Relaxed point defects in Cs3Na2CuAs2 (P63/mmc)

Each is one defect in a periodic cell, named by the atoms that it adds and removes. Nearby atoms may have rearranged, and its site needn't be the most stable one. Unless it was free, the lattice is the bulk crystal's, which may come from another functional.

As in place of one Cs atom (As13Cs17Cu6Na12, charge -1, atomic moments summing to 0.5 μB), loosely relaxed in r2SCAN+rVV10:
48
Lattice="8.3369 4.8133 0 0 9.6266 0 0 0 20.3284" pbc="T T T"
Cs 2.731 7.726 0.927
Cs 5.703 12.445 0.944
As 8.04 9.343 1.618
Na 2.58 4.261 2.818
Na 8.32 5.171 2.797
As 5.348 5.995 2.838
As 2.899 10.853 2.827
Na 5.439 9.054 2.89
As 0.105 6.459 3.02
Cs 8.255 7.886 4.891
Cs 5.591 12.598 4.953
Cu 5.483 6.183 5.133
Cs 2.754 7.873 5.064
Cu 2.762 11.079 5.122
Cu 0.115 6.163 5.318
Na 2.805 4.702 6.944
Na 8.301 4.813 7.027
Na 5.516 9.573 7.091
As 5.527 6.372 7.424
As 2.76 11.18 7.42
As 8.281 11.214 7.552
Cs 8.325 7.984 9.044
Cs 5.495 3.214 9.138
Cs 2.756 7.995 9.142
Cs 5.5 6.418 11.212
Cs 2.797 11.228 11.224
Cs 8.295 11.314 11.222
As 8.315 8.066 12.63
As 5.541 3.266 12.995
As 2.757 8.067 12.981
Na 2.757 4.833 13.272
Na 8.321 4.944 13.287
Na 5.538 9.634 13.266
Cu 0.035 3.25 14.897
Cs 0.002 6.484 15.183
Cu 5.586 3.358 15.311
Cu 2.783 8.152 15.297
Cs 2.83 1.733 15.394
Cs 5.566 6.566 15.382
Na 0.012 0.065 17.199
As 0.048 3.329 17.193
Na 3.027 5.046 17.318
Na 5.403 9.832 17.358
As 5.589 3.381 17.628
As 2.83 8.216 17.613
Cs 0.059 6.351 18.958
Cs 2.332 1.988 19.604
Cs 6.186 6.85 19.717

As in place of one Cs atom (As13Cs17Cu6Na12, charge -3, atomic moments summing to 0.5 μB), relaxed in r2SCAN+rVV10:
48
Lattice="8.3369 4.8133 0 0 9.6266 0 0 0 20.3284" pbc="T T T"
Cs 2.827 8.064 1.178
Cs 5.569 12.761 1.176
Cs 8.334 8.023 1.611
As 5.38 6.261 2.846
As 0.049 6.622 2.864
As 2.902 11.168 2.903
Na 2.589 4.719 3.293
Na 8.316 5.05 3.307
Na 5.852 9.445 3.371
Cu 1.973 2.067 5.079
Cu 6.234 6.807 5.075
Cs 2.774 8.049 5.077
As 8.254 8.037 5.078
Cu 8.331 10.395 5.083
Cs 5.542 12.812 5.079
Na 5.849 9.44 6.785
Na 2.599 4.725 6.87
Na 8.317 5.053 6.855
As 5.384 6.265 7.313
As 0.055 6.628 7.295
As 2.904 11.171 7.253
Cs 0.002 3.217 8.543
Cs 2.831 8.069 8.981
Cs 5.573 12.762 8.981
Cs 2.703 1.662 11.002
Cs 0.041 6.361 11.003
Cs 5.623 6.42 10.998
As 5.548 3.208 12.927
As 2.777 8.041 12.928
As 8.335 8.027 12.937
Na 2.796 4.838 13.187
Na 5.534 9.645 13.172
Na 8.325 14.418 13.188
Cs 2.786 1.608 15.244
Cu 0.008 3.203 15.247
Cu 5.562 3.216 15.243
Cs 5.56 6.434 15.244
Cu 2.773 8.029 15.244
Cs 8.331 11.222 15.244
Na 2.792 4.836 17.305
Na 5.53 9.64 17.318
Na 8.323 14.418 17.3
As 5.545 3.205 17.56
As 2.772 8.038 17.561
As 8.331 8.025 17.557
Cs 2.701 1.657 19.486
Cs 0.036 6.359 19.486
Cs 5.615 6.417 19.488

As in place of one Na atom (As13Cs18Cu6Na11, charge +2), relaxed in r2SCAN+rVV10:
48
Lattice="8.3369 4.8133 0 0 9.6266 0 0 0 20.3284" pbc="T T T"
Cs 2.812 8.019 0.695
Cs 5.634 3.288 1.052
Cs 8.298 7.924 1.059
As 5.441 6.483 2.751
As 0.282 6.965 2.833
As 2.477 10.766 2.833
Na 2.794 5.445 3.371
Na 5.012 9.28 3.39
As 0.499 9.375 3.484
Cs 5.575 3.256 4.935
Cu 5.439 6.481 5.049
Cs 8.305 7.973 4.976
Cu 0.027 6.478 5.09
Cu 2.756 11.168 5.103
Cs 2.776 8.012 5.696
Na 8.305 4.815 6.705
Na 2.841 4.712 7.154
Na 5.659 9.603 7.162
As 5.595 6.383 7.334
As 0.007 6.266 7.358
As 2.897 11.271 7.373
Cs 0.046 3.061 9.135
Cs 5.69 12.841 9.125
Cs 2.706 8.033 9.298
Cs 2.834 1.654 11.219
Cs 5.561 6.381 11.206
Cs 8.283 11.112 11.223
As 2.759 7.993 12.862
As 8.324 7.972 12.955
As 5.562 12.816 12.959
Na 0.019 9.594 13.231
Na 2.768 4.809 13.258
Na 5.527 9.574 13.273
Cs 5.55 6.398 15.179
Cu 2.764 8.011 15.157
Cs 2.77 11.218 15.18
Cs 8.324 11.21 15.181
Cu 8.333 7.998 15.265
Cu 5.558 12.817 15.268
Na 2.762 4.805 17.142
Na 0.001 9.61 17.141
Na 5.542 9.63 17.146
As 2.768 8.019 17.455
As 8.331 8.019 17.569
As 5.555 12.826 17.572
Cs 5.555 6.411 19.139
Cs 2.791 1.641 19.18
Cs 8.332 11.204 19.187

As in place of one Na atom (As13Cs18Cu6Na11, charge -2), relaxed in r2SCAN+rVV10:
48
Lattice="8.3369 4.8133 0 0 9.6266 0 0 0 20.3284" pbc="T T T"
Cs 5.301 3.645 0.959
Cs 3.135 8.557 0.958
Cs 8.321 6.825 1.585
As 0.061 8.287 2.128
As 8.294 10.676 2.766
As 3.193 1.958 3.063
As 5.135 6.743 3.079
Na 2.746 4.929 3.24
Na 5.541 9.727 3.262
Cs 6.109 3.564 4.77
Cs 2.252 8.368 4.802
Cs 8.333 7.583 5.099
Cu 8.313 10.796 5.106
Cu 3.204 1.891 5.351
Cu 5.133 6.654 5.374
Na 2.873 4.79 6.799
Na 5.498 9.627 6.826
As 0.02 6.359 7.382
Na 0.018 9.551 7.357
As 5.625 6.377 7.598
As 2.753 11.172 7.576
Cs 2.845 7.918 9.019
Cs 5.51 12.748 9.024
Cs 0.012 3.277 9.098
Cs 0 6.455 11.127
Cs 5.58 6.371 11.184
Cs 2.773 11.18 11.173
As 0.005 3.239 12.843
As 2.774 7.995 12.897
As 5.556 12.81 12.888
Na 2.752 4.814 13.243
Na 5.578 9.639 13.237
Na 8.334 14.421 13.22
Cu 0.013 3.298 15.137
Cs 2.729 1.618 15.227
Cu 5.501 3.24 15.188
Cs 5.61 6.455 15.223
Cu 2.812 8.03 15.2
Cs 8.314 11.318 15.341
Na 2.767 5 17.181
Na 5.538 9.813 17.256
As 8.323 8.086 17.44
As 5.493 3.341 17.496
As 2.803 8.145 17.505
Na 8.318 14.378 17.458
Cs 2.688 1.898 19.267
Cs 5.604 6.661 19.28
Cs 0.011 6.248 19.598

As in place of one Na atom (As13Cs18Cu6Na11, charge +1, atomic moments summing to 0.5 μB), relaxed in r2SCAN+rVV10:
48
Lattice="8.3369 4.8133 0 0 9.6266 0 0 0 20.3284" pbc="T T T"
Cs 2.771 8.036 0.733
Cs 5.655 3.316 1.085
Cs 8.285 7.88 1.094
As 5.356 6.52 2.746
As 0.241 6.87 2.839
As 2.529 10.809 2.847
Na 2.757 5.369 3.342
As 0.453 9.38 3.349
Na 5.066 9.341 3.364
Cs 5.633 3.284 4.945
Cu 5.389 6.5 5.048
Cs 8.305 7.901 4.985
Cu 0.046 6.381 5.1
Cu 2.841 11.194 5.112
Cs 2.738 8.032 5.598
Na 8.32 14.428 6.675
Na 2.831 4.715 7.133
Na 5.652 9.613 7.136
As 5.588 6.384 7.337
As 0.011 6.271 7.382
As 2.899 11.267 7.393
Cs 0.042 3.069 9.133
Cs 5.684 12.845 9.129
Cs 2.728 8.03 9.241
Cs 2.836 1.646 11.214
Cs 5.567 6.388 11.207
Cs 8.304 11.127 11.213
As 2.775 7.999 12.853
As 0.001 3.169 12.957
As 5.568 12.817 12.959
Na 0.012 9.596 13.226
Na 2.768 4.815 13.255
Na 5.535 9.587 13.256
Cs 5.562 6.397 15.19
Cu 2.778 8.007 15.155
Cs 2.776 11.216 15.193
Cs 8.335 11.216 15.191
Cu 0.004 3.187 15.274
Cu 5.564 12.816 15.276
Na 2.754 4.808 17.161
Na 8.318 4.808 17.186
Na 5.536 9.637 17.164
As 2.762 8.025 17.46
As 8.33 8.014 17.586
As 5.557 12.833 17.588
Cs 2.797 1.642 19.213
Cs 5.53 6.428 19.17
Cs 8.321 11.191 19.214

As in place of one Na atom (As13Cs18Cu6Na11, charge -1, atomic moments summing to 0.5 μB), relaxed in r2SCAN+rVV10:
48
Lattice="8.3369 4.8133 0 0 9.6266 0 0 0 20.3284" pbc="T T T"
Cs 5.293 3.651 0.907
Cs 3.05 8.462 0.935
Cs 0.017 2.098 1.526
As 0.01 8.237 2.243
As 8.33 10.696 2.783
As 3.198 1.922 3.024
As 5.181 6.729 3.016
Na 2.81 4.898 3.298
Na 5.535 9.71 3.293
Cs 6.05 3.548 4.885
Cs 2.302 8.367 4.879
Cs 0.014 2.736 5.127
Cu 0.015 5.977 5.122
Cu 3.202 1.876 5.322
Cu 5.157 6.668 5.316
Na 2.875 4.786 6.874
Na 5.493 9.622 6.884
As 0.004 6.364 7.379
Na 0.018 9.565 7.39
As 5.594 6.383 7.551
As 2.761 11.186 7.554
Cs 2.829 7.93 9.059
Cs 8.334 8.084 9.121
Cs 5.514 12.756 9.068
Cs 5.562 6.376 11.191
Cs 2.77 11.186 11.193
Cs 8.332 11.267 11.162
As 8.332 8.048 12.844
As 2.767 8 12.915
As 5.551 12.816 12.909
Na 2.743 4.817 13.231
Na 5.571 9.636 13.227
Na 8.322 14.429 13.221
Cu 0.005 3.299 15.139
Cs 2.734 1.632 15.192
Cu 5.512 3.246 15.214
Cs 5.598 6.459 15.192
Cu 2.806 8.042 15.22
Cs 8.32 11.314 15.31
Na 2.774 4.999 17.155
Na 5.538 9.811 17.187
Na 8.319 14.41 17.344
As 8.328 8.103 17.444
As 5.514 3.346 17.52
As 2.792 8.153 17.527
Cs 2.713 1.866 19.198
Cs 5.607 6.676 19.223
Cs 0.011 6.295 19.515

As in place of one Cu atom (As13Cs18Cu5Na12, charge +2), relaxed in r2SCAN+rVV10:
48
Lattice="8.3369 4.8133 0 0 9.6266 0 0 0 20.3284" pbc="T T T"
Cs 2.789 8.072 1.042
Cs 5.532 12.802 1.046
Cs 8.285 8.05 1.07
As 2.741 1.624 2.772
As 5.555 6.43 2.779
As 8.318 11.222 2.778
Na 2.758 4.834 3.105
Na 8.307 4.817 3.107
Na 5.508 9.641 3.128
Cu 2.753 1.612 5.08
Cs 5.543 3.203 5.079
Cu 0.004 6.447 5.08
Cu 5.527 6.389 5.08
Cs 2.773 8.031 5.08
Cs 8.321 8.027 5.082
Na 5.504 9.642 7.035
Na 2.756 4.837 7.053
Na 8.306 4.82 7.056
As 2.738 1.627 7.387
As 5.552 6.433 7.382
As 8.315 11.224 7.381
Cs 2.784 8.077 9.117
Cs 8.283 8.052 9.093
Cs 5.526 12.803 9.113
Cs 5.528 6.364 11.147
Cs 0.027 6.47 11.159
Cs 2.635 1.702 11.257
As 5.588 3.28 12.93
As 2.74 7.968 12.929
Na 5.457 9.658 12.89
As 8.101 8.147 13.077
Na 0.034 9.469 13.437
Na 2.953 4.885 13.456
As 0.711 2.842 15.232
Cu 5.625 3.499 15.244
Cs 5.612 6.683 15.24
Cu 2.58 7.836 15.244
Cs 3.489 10.834 15.25
Cs 8.132 11.093 15.24
Na 2.956 4.885 17.03
Na 0.036 9.467 17.049
As 8.11 8.141 17.395
As 5.593 3.277 17.558
As 2.745 7.965 17.559
Na 5.465 9.655 17.594
Cs 2.638 1.701 19.234
Cs 5.535 6.362 19.337
Cs 0.032 6.464 19.326

As in place of one Cu atom (As13Cs18Cu5Na12, charge +1, atomic moments summing to 0.4 μB), relaxed in r2SCAN+rVV10:
48
Lattice="8.3369 4.8133 0 0 9.6266 0 0 0 20.3284" pbc="T T T"
Cs 2.786 8.058 1.073
Cs 8.275 8.056 1.08
Cs 5.536 12.81 1.075
As 2.739 1.626 2.762
As 5.546 6.427 2.768
As 8.321 11.233 2.768
Na 2.768 4.831 3.093
Na 8.315 4.815 3.093
Na 5.532 9.638 3.125
Cu 2.75 1.619 5.08
Cs 5.534 3.221 5.079
Cu 5.527 6.422 5.079
Cs 2.753 8.033 5.08
Cs 8.315 8.032 5.081
Cu 8.317 11.247 5.08
Na 5.53 9.639 7.034
Na 2.763 4.835 7.063
Na 8.31 4.819 7.061
As 2.736 1.629 7.397
As 5.541 6.429 7.391
As 8.317 11.236 7.391
Cs 2.782 8.063 9.087
Cs 8.272 8.058 9.081
Cs 5.53 12.811 9.084
Cs 5.516 6.356 11.141
Cs 0.032 6.483 11.146
Cs 2.636 1.697 11.23
As 5.586 3.273 12.932
As 2.742 7.972 12.932
Na 5.484 9.656 12.873
As 8.111 8.144 13.042
Na 2.902 4.853 13.468
Na 0.034 9.518 13.455
As 0.728 2.824 15.232
Cu 5.628 3.495 15.245
Cs 5.633 6.693 15.241
Cu 2.584 7.823 15.245
Cs 3.499 10.823 15.25
Cs 8.134 11.064 15.242
Na 2.904 4.851 17.022
Na 0.037 9.516 17.032
As 8.123 8.137 17.431
As 5.591 3.271 17.558
As 2.747 7.969 17.558
Na 5.491 9.652 17.609
Cs 2.642 1.693 19.262
Cs 5.523 6.353 19.344
Cs 0.038 6.477 19.34

Cs in place of one As atom (As11Cs19Cu6Na12, charge +2), relaxed in r2SCAN+rVV10:
48
Lattice="8.3369 4.8133 0 0 9.6266 0 0 0 20.3284" pbc="T T T"
Cs 0.066 3.236 1.101
Cs 5.626 3.272 1.077
Cs 2.881 8.064 1.071
As 2.874 1.665 2.836
As 0.11 6.458 2.776
As 5.652 6.46 2.892
Na 2.892 4.866 3.081
Na 0.122 9.639 3.082
Na 5.663 9.7 3.086
Cs 0.085 3.25 4.979
Cs 2.925 8.165 5.01
Cs 5.765 12.865 5.021
Cu 0.235 6.439 5.083
Cu 2.918 1.771 5.15
Cu 5.645 6.454 5.217
Na 2.976 4.904 6.617
Na 0.138 0.107 6.946
Na 5.702 9.681 6.969
As 0.312 6.433 7.39
As 2.972 1.865 7.459
As 5.619 6.441 7.526
Cs 0.037 3.254 8.905
Cs 2.863 8.373 8.978
Cs 6.021 12.741 9.026
Cs 3.16 4.977 9.972
Cs 0.008 6.344 11.407
Cs 2.824 11.174 11.399
Cs 6.118 6.665 11.569
As 2.912 7.905 12.923
As 5.637 3.281 12.953
Na 0.16 9.211 13.576
Na 5.371 9.856 13.634
Na 3.164 4.934 13.677
Cu 0.072 3.271 14.946
Cu 2.868 8.014 15.229
Cu 5.602 12.854 15.261
Cs 2.758 1.641 15.503
Cs 0.058 6.381 15.529
Cs 5.689 6.463 15.506
As 0.041 3.232 17.327
Na 2.851 4.875 17.362
Na 0.021 9.604 17.361
Na 5.537 9.693 17.354
As 2.812 8.057 17.549
As 5.576 3.244 17.574
Cs 2.781 1.665 19.396
Cs 0.042 6.412 19.39
Cs 5.639 6.486 19.381

Cs in place of one As atom (As11Cs19Cu6Na12, charge -2, atomic moments summing to 0.4 μB), relaxed in r2SCAN+rVV10:
48
Lattice="8.3369 4.8133 0 0 9.6266 0 0 0 20.3284" pbc="T T T"
Cs 2.759 8.033 0.929
Cs 8.274 7.954 1.03
Cs 5.557 12.715 0.954
Na 5.533 9.568 2.548
As 2.706 1.599 2.716
As 0.064 6.424 2.678
As 5.542 6.284 2.775
Na 2.787 4.785 3.065
Na 8.32 14.397 3.069
Cu 2.558 1.728 5.007
Cu 0.158 6.596 4.965
Cs 2.964 8.137 4.975
Cs 8.147 8.205 4.976
Cs 5.513 12.649 4.961
Cu 5.563 6.239 5.079
Na 0.019 0.137 6.868
Na 2.792 4.929 7.091
As 2.724 1.733 7.299
As 0.032 6.577 7.262
As 5.544 6.501 7.361
Na 5.486 9.704 7.364
Cs 8.27 8.191 8.924
Cs 5.685 3.363 8.961
Cs 2.653 8.208 9.053
Cs 3.107 1.803 10.894
Cs 5.053 6.383 10.996
Cs 0.006 6.512 11.054
Na 5.317 9.788 12.586
Cs 0.101 2.067 12.839
As 2.6 8.177 12.938
As 5.62 3.533 13.003
Na 2.882 4.933 13.576
Na 8.296 13.477 13.786
Cu 2.359 7.844 15.242
Cu 5.691 3.658 15.332
Cs 5.546 6.927 15.268
Cs 7.847 10.759 15.423
Cs 3.474 10.905 15.378
Cu 1.031 3.26 15.712
Na 2.998 4.826 17.03
Na 8.309 14.344 17.218
As 2.685 7.882 17.535
As 5.629 12.864 17.613
As 8.194 7.782 17.676
Na 5.505 9.468 18.084
Cs 2.715 1.632 19.249
Cs 0.046 6.268 19.306
Cs 5.495 6.286 19.412

Cs in place of one As atom (As11Cs19Cu6Na12, charge +3, atomic moments summing to 0.3 μB), relaxed in r2SCAN+rVV10:
48
Lattice="8.3369 4.8133 0 0 9.6266 0 0 0 20.3284" pbc="T T T"
Cs 0.075 3.241 1.118
Cs 2.885 8.074 1.106
Cs 5.647 12.884 1.114
As 2.879 1.672 2.847
As 0.122 6.452 2.786
As 5.664 6.466 2.877
Na 2.892 4.868 3.055
Na 0.113 9.636 3.085
Na 5.665 9.705 3.096
Cs 0.082 3.247 4.967
Cs 2.91 8.161 5.002
Cs 5.755 12.872 5.023
Cu 0.215 6.434 5.094
Cu 2.914 1.759 5.161
Cu 5.635 6.468 5.192
Na 2.94 4.896 6.537
Na 0.117 0.083 6.917
Na 5.668 9.701 6.937
As 0.306 6.417 7.4
As 2.954 1.89 7.463
As 5.578 6.414 7.495
Cs 8.325 8.051 8.866
Cs 2.845 8.393 8.95
Cs 6.026 12.721 9.016
Cs 3.155 4.98 9.819
Cs 2.802 11.213 11.342
Cs 0.03 6.308 11.366
Cs 6.114 6.649 11.561
As 2.915 7.939 12.907
As 5.658 12.885 12.949
Na 0.158 9.124 13.597
Na 5.246 9.895 13.639
Na 3.274 5.02 13.667
Cu 0.069 3.25 15.047
Cu 2.877 8.022 15.214
Cu 5.615 12.847 15.254
Cs 2.789 1.644 15.538
Cs 0.073 6.397 15.557
Cs 5.679 6.448 15.575
As 0.066 3.24 17.347
Na 2.891 4.888 17.38
Na 0.038 9.573 17.385
Na 5.535 9.71 17.37
As 2.831 8.063 17.533
As 5.595 3.243 17.569
Cs 0.065 6.427 19.44
Cs 5.639 6.474 19.443
Cs 2.81 1.664 19.451

Cs in place of one As atom (As11Cs19Cu6Na12, charge +1, atomic moments summing to 0.2 μB), relaxed in r2SCAN+rVV10:
48
Lattice="8.3369 4.8133 0 0 9.6266 0 0 0 20.3284" pbc="T T T"
Cs 0.095 3.237 1.084
Cs 5.641 3.269 1.065
Cs 2.878 8.06 1.056
As 2.876 1.665 2.79
As 0.121 6.461 2.75
As 5.656 6.458 2.832
Na 5.666 9.698 3.044
Na 2.9 4.868 3.089
Na 0.115 9.641 3.072
Cs 0.051 3.255 4.991
Cs 2.943 8.181 5.03
Cu 2.896 1.788 5.103
Cu 0.257 6.444 5.056
Cs 5.766 12.833 5.052
Cu 5.627 6.416 5.154
Na 2.959 4.892 6.65
Na 0.126 0.093 6.964
Na 5.684 9.682 7.119
As 2.951 1.845 7.409
As 0.301 6.439 7.363
As 5.601 6.402 7.463
Cs 0 3.243 8.934
Cs 2.874 8.372 9.016
Cs 6.022 12.696 9.105
Cs 3.157 4.973 10.035
Cs 2.989 11.116 11.362
Cs 8.269 11.052 11.488
Cs 6.073 6.756 11.586
As 2.823 7.904 12.95
As 5.618 3.387 12.982
Na 0.148 9.308 13.503
Na 5.391 9.846 13.513
Na 3.084 4.938 13.706
Cu 0.086 3.274 14.986
Cu 5.603 3.275 15.282
Cu 2.845 7.989 15.253
Cs 2.795 1.622 15.483
Cs 0.036 6.404 15.522
Cs 5.699 6.487 15.5
Na 0.04 9.618 17.346
Na 5.576 9.68 17.317
As 0.077 3.239 17.379
Na 2.863 4.869 17.357
As 5.599 3.252 17.601
As 2.829 8.047 17.576
Cs 2.816 1.653 19.378
Cs 0.056 6.412 19.38
Cs 5.658 6.487 19.377

Cs in place of one As atom (As11Cs19Cu6Na12, charge -1, atomic moments summing to 0.5 μB), loosely relaxed in r2SCAN+rVV10:
48
Lattice="8.3369 4.8133 0 0 9.6266 0 0 0 20.3284" pbc="T T T"
Cs 2.781 8.08 0.913
Cs 5.557 12.692 0.948
Cs 8.237 7.965 1.062
Na 5.507 9.587 2.618
As 2.703 1.597 2.709
As 0.052 6.43 2.682
As 5.524 6.304 2.762
Na 2.776 4.789 2.996
Na 8.314 14.394 3.019
Cs 2.889 8.087 4.905
Cs 8.216 8.14 4.902
Cs 5.525 12.729 4.893
Cu 2.643 1.677 5.003
Cu 0.097 6.536 4.977
Cu 5.55 6.304 5.066
Na 0.025 0.106 6.823
Na 2.798 4.885 6.988
Na 5.52 9.719 7.072
As 2.782 1.703 7.295
As 0.019 6.525 7.269
As 5.528 6.498 7.35
Cs 5.699 3.338 8.918
Cs 8.275 8.123 8.898
Cs 2.698 8.132 8.951
Cs 3.071 11.361 10.823
Cs 5.147 6.371 11.048
Cs 0.04 6.488 11.007
Na 5.278 9.902 12.816
As 2.668 8.193 12.897
Cs 0.253 2.076 12.999
As 5.572 3.398 12.953
Na 2.909 4.929 13.662
Na 8.29 13.409 13.695
Cu 2.422 7.889 15.194
Cu 5.666 3.581 15.273
Cs 5.558 6.856 15.335
Cs 3.368 10.959 15.491
Cs 7.93 10.856 15.603
Cu 0.997 3.344 15.835
Na 3.02 4.91 17.085
Na 8.293 14.38 17.264
As 2.644 7.915 17.51
As 5.613 3.289 17.591
As 8.11 7.808 17.73
Na 5.458 9.49 18.097
Cs 2.684 1.686 19.285
Cs 0.016 6.291 19.371
Cs 5.438 6.315 19.469

Na in place of one As atom (As11Cs18Cu6Na13, charge +2), relaxed in r2SCAN+rVV10:
48
Lattice="8.3369 4.8133 0 0 9.6266 0 0 0 20.3284" pbc="T T T"
Cs 5.556 3.209 1.058
Cs 2.782 8.018 1.059
Cs 8.335 8.028 1.108
As 0.01 6.429 2.732
As 5.563 6.411 2.727
As 2.792 11.226 2.735
Na 2.801 4.812 3.05
Na 0.017 9.622 3.045
Na 5.572 9.625 3.046
Cs 0.009 3.211 4.945
Cu 0.002 6.423 5.038
Cu 5.563 6.413 5.031
Cs 2.788 8.015 4.961
Cu 2.785 11.226 5.04
Cs 5.562 12.83 4.963
Na 2.806 4.8 6.916
Na 0.024 9.617 6.896
Na 5.573 9.608 6.928
As 0.014 6.38 7.337
As 5.582 6.412 7.332
As 2.787 11.231 7.341
Cs 0.009 3.191 8.879
Cs 2.77 8.008 8.887
Cs 5.594 12.826 8.887
Cs 2.956 11.126 10.946
Cs 5.379 6.328 10.958
Cs 8.331 11.347 10.985
Na 0.004 3.071 12.798
As 2.785 7.965 12.904
As 5.588 12.847 12.899
Na 3.188 4.996 13.447
Na 0.032 9.137 13.43
Na 5.151 9.849 13.473
Cu 2.778 8.021 15.206
Cu 5.558 12.816 15.202
Cs 2.747 1.615 15.526
Cu 0.001 3.203 15.511
Cs 5.568 6.421 15.507
Cs 8.333 11.189 15.488
Na 2.793 4.846 17.406
Na 5.486 9.656 17.386
Na 8.306 14.386 17.374
As 5.533 3.21 17.518
As 2.751 8.022 17.522
As 8.316 8.029 17.739
Cs 5.513 6.407 19.412
Cs 2.781 11.219 19.417
Cs 8.309 11.273 19.41

Na in place of one As atom (As11Cs18Cu6Na13, charge -2), relaxed in r2SCAN+rVV10:
48
Lattice="8.3369 4.8133 0 0 9.6266 0 0 0 20.3284" pbc="T T T"
Cs 2.856 8.041 0.983
Cs 5.561 12.777 0.999
Cs 8.331 8.043 1.113
As 0.044 6.446 2.708
As 5.558 6.379 2.691
As 2.791 11.22 2.72
Na 5.566 9.631 3.02
Na 2.809 4.816 3.051
Na 0.01 9.604 3.053
Cu 2.715 1.629 5.021
Cu 5.515 6.366 4.986
Cu 0.013 6.476 5.003
Cs 2.788 8.054 5.048
Cs 8.27 8.057 5.051
Cs 5.528 12.804 5.061
Na 2.731 4.82 7.087
Na 8.292 4.824 7.082
Na 5.468 9.658 7.222
As 2.713 1.606 7.323
As 5.481 6.379 7.281
As 8.297 11.318 7.296
Cs 8.211 8.137 8.954
Cs 5.456 3.195 9.114
Cs 2.763 7.986 9.103
Cs 5.392 6.317 11.028
Cs 2.77 11.115 11.07
Cs 8.269 11.58 11.09
Na 5.419 9.737 12.543
Na 0.062 3.187 12.947
As 2.655 7.95 13.028
As 5.61 3.472 13.064
Na 3.04 4.952 13.385
Na 0.098 9.447 13.668
Cs 5.614 6.868 15.22
Cs 3.415 10.871 15.213
Cs 7.999 10.915 15.235
Cu 2.477 7.77 15.335
Cu 5.619 3.614 15.373
Cu 0.524 2.645 15.733
Na 2.803 4.79 17.106
Na 0.036 9.552 17.083
As 2.79 7.967 17.628
Na 5.583 9.617 17.748
As 5.599 12.84 17.653
As 8.273 8.128 17.853
Cs 2.687 1.652 19.235
Cs 5.583 6.328 19.296
Cs 0.078 6.492 19.338

Na in place of one As atom (As11Cs18Cu6Na13, charge +1, atomic moments summing to 0.2 μB), relaxed in r2SCAN+rVV10:
48
Lattice="8.3369 4.8133 0 0 9.6266 0 0 0 20.3284" pbc="T T T"
Cs 5.555 3.208 1.039
Cs 2.779 8.018 1.038
Cs 0.002 3.21 1.114
As 0.011 6.43 2.724
As 5.556 6.406 2.719
As 2.796 11.223 2.723
Na 0.013 9.613 3.049
Na 5.566 9.625 3.045
Na 2.801 4.813 3.054
Cs 0.005 3.208 4.952
Cu 0.008 6.429 5.026
Cu 5.556 6.4 5.019
Cs 2.794 8.016 4.978
Cu 2.789 11.221 5.024
Cs 5.565 12.822 4.977
Na 2.796 4.795 6.947
Na 0.017 9.615 6.926
Na 5.577 9.606 6.955
As 0.011 6.413 7.323
As 5.556 6.395 7.316
As 2.816 11.205 7.322
Cs 0.013 3.184 8.801
Cs 2.764 7.989 8.924
Cs 5.582 12.844 8.927
Cs 5.391 6.334 10.979
Cs 2.95 11.114 10.972
Cs 8.313 11.366 10.987
Na 0.009 3.171 12.835
As 2.777 7.963 12.925
As 5.584 12.844 12.921
Na 3.143 4.97 13.403
Na 0.033 9.196 13.385
Na 5.2 9.814 13.422
Cu 2.779 8.012 15.227
Cu 5.561 12.817 15.224
Cs 2.752 1.608 15.486
Cs -0.001 6.379 15.468
Cs 5.578 6.418 15.468
Cu 0.006 3.201 15.593
Na 2.77 4.833 17.368
Na 5.515 9.635 17.366
Na 8.311 14.414 17.361
As 5.535 3.212 17.544
As 2.752 8.019 17.546
As 8.314 8.028 17.841
Cs 5.516 6.404 19.388
Cs 2.78 11.22 19.386
Cs 8.316 11.266 19.389

Na in place of one As atom (As11Cs18Cu6Na13, charge -1, atomic moments summing to 0.2 μB), relaxed in r2SCAN+rVV10:
48
Lattice="8.3369 4.8133 0 0 9.6266 0 0 0 20.3284" pbc="T T T"
Cs 2.841 8.044 1.009
Cs 5.557 12.793 1.02
Cs 8.333 8.033 1.12
As 0.037 6.44 2.713
As 5.558 6.39 2.702
As 2.796 11.221 2.716
Na 2.809 4.82 3.068
Na 0.012 9.604 3.059
Na 5.569 9.632 3.059
Cu 2.716 1.628 5.019
Cu 5.513 6.368 4.999
Cu 0.009 6.466 5.01
Cs 2.784 8.049 5.03
Cs 8.273 8.049 5.035
Cs 5.53 12.804 5.044
Na 2.732 4.823 7.043
Na 8.281 4.819 7.021
Na 5.462 9.663 7.193
As 2.695 1.611 7.319
As 5.486 6.389 7.295
As 8.291 11.304 7.306
Cs 2.771 8.019 9.046
Cs 8.198 8.15 8.962
Cs 5.434 3.161 9.071
Cs 5.351 6.374 11.018
Cs 2.75 11.17 11.09
Cs 8.238 11.558 11.061
Na 5.396 9.745 12.562
Na 0.085 3.224 12.998
As 5.627 3.433 13.04
As 2.674 7.953 12.996
Na 3.085 4.969 13.395
Na 0.101 9.427 13.693
Cs 3.378 10.898 15.239
Cs 5.63 6.794 15.26
Cu 2.529 7.792 15.31
Cs 8.072 10.924 15.266
Cu 5.63 3.554 15.354
Cu 0.509 2.645 15.749
Na 2.805 4.787 17.132
Na 0.034 9.547 17.12
As 2.792 7.957 17.607
As 5.606 12.834 17.639
Na 5.583 9.615 17.681
As 8.26 8.13 17.854
Cs 2.691 1.641 19.248
Cs 5.575 6.33 19.316
Cs 0.072 6.491 19.359
